Relaxed surfaces of BiYSc2B4O12 (P1)

Miller indices refer to the conventional cell with roughly a = 6.3 Å, b = 6.3 Å, c = 6.3 Å, alpha = 103.7°, beta = 102.9°, gamma = 103.0°. A slab's termination, or an adsorbate's site, needn't be the most stable one. Unless it was free, the lattice is the bulk crystal's, which may come from another functional.

A (100) slab (8 B, 2 Bi, 24 O, 4 Sc and 2 Y atoms), relaxed in r2SCAN with the first 19 atoms held:
40
Lattice="6.2893 0 0 -1.5334 6.1318 0 0 0 26.1725" pbc="T T F"
O 5.536 0.427 10.673
O 2.71 2.312 10.829
Y 4.856 2.422 11.446
B 3.732 5.528 11.575
B 1.67 2.199 11.717
O 0.689 3.158 11.737
O 4.737 4.646 11.847
Sc 0.537 5.225 12.002
O 2.542 5.505 12.228
O 1.598 1.111 12.574
O 4.574 2.344 13.599
O 0.196 5.05 14.109
B 4.5 1.291 14.448
O 5.577 0.426 14.617
Bi 3.493 4.338 14.635
Sc 1.332 0.984 14.691
O 1.146 3.007 14.91
B 0.165 3.948 14.94
O 3.364 1.105 15.18
O -0.633 4.441 7.65
O 2.734 0.814 8.257
B -0.498 3.345 8.435
O 0.672 2.616 8.502
Bi 0.292 0.135 8.621
Sc 2.657 2.849 8.845
O 2.501 4.926 8.819
B 1.475 5.802 8.974
O 4.717 2.91 9.209
O 0.45 5.567 9.956
O -0.927 3.839 15.813
O 2.67 4.788 16.638
O 1.288 0.623 16.822
Y 3.43 0.64 17.349
B 2.353 3.759 17.556
B 0.231 0.38 17.707
O 5.525 1.346 17.835
O 3.337 2.837 17.825
Sc -0.832 3.513 17.82
O 1.131 3.831 18.129
O 4.929 5.349 18.401

A (100) slab (8 B, 2 Bi, 24 O, 4 Sc and 2 Y atoms), relaxed in r2SCAN with the first 19 atoms held:
40
Lattice="6.2893 0 0 -1.5334 6.1318 0 0 0 26.4012" pbc="T T F"
O 3.116 0.707 11.086
B -0.402 3.08 11.425
O 0.675 2.214 11.594
Bi -1.41 6.127 11.612
Sc 2.719 2.773 11.668
O 2.533 4.796 11.887
B 1.552 5.737 11.917
O 4.75 2.894 12.157
O 0.46 5.647 12.802
O 5.536 0.427 13.599
O 2.71 2.312 13.755
Y 4.856 2.422 14.372
B 3.732 5.528 14.5
B 1.67 2.199 14.643
O 0.689 3.158 14.663
O 4.737 4.646 14.772
Sc 0.537 5.225 14.928
O 2.542 5.505 15.153
O 1.598 1.111 15.499
O 0.48 2.31 7.735
O 4.158 4.047 7.917
Y -0.072 4.247 8.386
B 0.415 1.236 8.526
O 1.518 0.39 8.654
B 3.099 3.97 8.724
O 2.102 4.94 8.725
Sc 3.524 0.833 9.11
O 5.562 0.943 9.3
O 2.98 2.87 9.612
O -0.323 4.131 10.566
O 4.352 2.404 16.549
O 0.228 5.084 16.987
B 4.379 1.314 17.443
Bi 3.498 4.362 17.447
O 5.557 0.544 17.512
Sc 1.357 1.049 17.503
B 0.09 3.994 17.844
O 1.065 3.029 17.904
O 3.269 1.007 18.139
O 5.224 3.972 18.603

A (001) slab (8 B, 2 Bi, 24 O, 4 Sc and 2 Y atoms), relaxed in r2SCAN with the first 19 atoms held:
40
Lattice="6.3207 0 0 -1.3991 6.2092 0 0 0 26.0042" pbc="T T F"
O 5.367 0.575 10.92
O 2.897 2.466 11.088
Sc 4.938 2.619 11.503
O 0.69 3.157 11.696
O 4.851 4.745 11.749
B 3.79 5.625 11.702
B 1.728 2.241 11.77
Sc 0.631 5.269 12.027
O 2.639 5.39 12.387
O 1.585 1.093 12.509
O 4.724 2.258 13.496
O 0.256 5.164 14.083
B 4.458 1.3 14.421
O 5.392 0.289 14.653
Y 1.172 1.08 14.706
Bi 3.361 4.381 14.798
O 1.164 3.226 15.043
B 0.161 4.134 14.973
O 3.358 1.343 15.227
O 4.835 4.463 8.072
O 2.644 1.121 8.331
O 0.707 3.361 8.305
B -0.581 3.532 8.588
Y 2.813 3.23 8.841
Bi 6.13 0.307 8.877
B 2.842 0.04 9.111
O 2.606 5.498 9.092
O 5.062 2.651 9.449
O 0.4 5.861 9.989
O 5.38 4.033 15.816
O 2.505 5.059 16.783
O 1.384 0.724 17.041
Sc 3.441 0.921 17.202
O 3.334 2.984 17.647
B 2.273 3.891 17.573
B 0.194 0.421 17.739
O 5.452 1.351 17.696
Sc 5.464 3.605 17.818
O 1.084 3.706 18.155
O 4.982 5.444 18.369

A (010) slab (8 B, 2 Bi, 24 O, 4 Sc and 2 Y atoms), relaxed in r2SCAN with the first 19 atoms held:
40
Lattice="6.2893 0 0 1.3867 6.2119 0 0 0 26.2754" pbc="T T F"
O 0.675 0.701 10.965
O 2.985 2.855 11.034
Sc 2.719 0.79 11.522
B 5.887 1.112 11.746
O 4.096 4.871 11.681
O 4.75 0.357 11.778
B 3.057 3.988 11.828
Y 6.242 4.312 11.964
O 5.961 2.228 12.51
O 2.076 4.245 12.753
O 2.533 1.163 13.522
O 6.124 4.569 14.209
B 1.552 1.406 14.431
O 0.46 0.532 14.601
Bi 4.879 1.81 14.717
Sc 1.924 4.586 14.808
B 5.119 5.084 14.976
O 3.928 4.452 15.142
O 1.582 2.519 15.248
O 5.906 5.978 7.881
O 1.635 2.83 8.324
O 3.894 4.814 8.613
B 4.771 5.875 8.645
Bi 0.125 0.111 8.793
Sc 3.529 2.862 9.035
B 6.843 3.228 9.029
O 5.671 2.449 9.094
O 3.099 0.754 9.467
O 6.936 4.393 9.825
O 3.99 0.028 15.713
O 5.447 2.435 16.828
O 1.519 4.608 16.94
Sc 1.24 2.529 17.235
O 1.216 0.464 17.607
O 3.22 2.17 17.699
B 4.389 2.914 17.661
B 1.523 5.795 17.729
Y 4.796 6.071 17.855
O 4.562 4.027 18.362
O 6.801 6.087 18.548
